Relaxed structures: R-3m NiCl2(0001) on P63/mmc MoSe2(0001)

1 cell of NiCl2(0001) on 1 of MoSe2(0001), with [11-20] along [11-20]; the film is strained by −4.0% and −4.0% in the plane and +4.3% along its normal. The learned potential PET-MAD placed the film on the substrate, for up to three pairs of terminations. DFT then relaxed up to 6 Å on each side of the interface, with the rest of the substrate held and the rest of the film rigid, and the same atoms of each slab alone.

The interface (8 Cl, 4 Mo, 4 Ni and 8 Se atoms), relaxed in r2SCAN+rVV10:
24
Lattice="3.31 0 0 -1.655 2.8665 0 0 0 60.48" pbc="T T F"
Se 1.66 0.955 6.802
Mo 0.003 1.91 8.456
Se 1.657 0.954 10.105
Se 0 1.911 13.39
Mo 1.655 0.956 15.049
Se 0 1.911 16.709
Se 1.655 0.956 19.953
Mo 0 1.911 21.612
Se 1.655 0.956 23.272
Se 1.637 2.852 26.5
Mo -0.018 1.896 28.148
Se 1.637 2.851 29.801
Cl -0.028 1.885 33.089
Ni 1.627 2.841 34.465
Cl 1.627 0.93 35.841
Cl 1.627 2.841 39.035
Ni 1.627 0.93 40.411
Cl -0.028 1.885 41.787
Cl 1.627 0.93 44.98
Ni -0.028 1.885 46.356
Cl 1.627 2.841 47.733
Cl -0.028 1.885 50.926
Ni 1.627 2.841 52.302
Cl 1.627 0.93 53.678

The strained slab of R-3m NiCl2(0001) alone (8 Cl and 4 Ni atoms), relaxed in r2SCAN+rVV10:
12
Lattice="3.31 0 0 -1.655 2.8665 0 0 0 33.6" pbc="T T F"
Cl -0.028 1.885 6.505
Ni 1.627 2.841 7.881
Cl 1.627 0.93 9.258
Cl 1.627 2.841 12.451
Ni 1.627 0.93 13.827
Cl -0.028 1.885 15.203
Cl 1.627 0.93 18.397
Ni -0.028 1.885 19.773
Cl 1.627 2.841 21.149
Cl -0.028 1.885 24.342
Ni 1.627 2.841 25.718
Cl 1.627 0.93 27.095
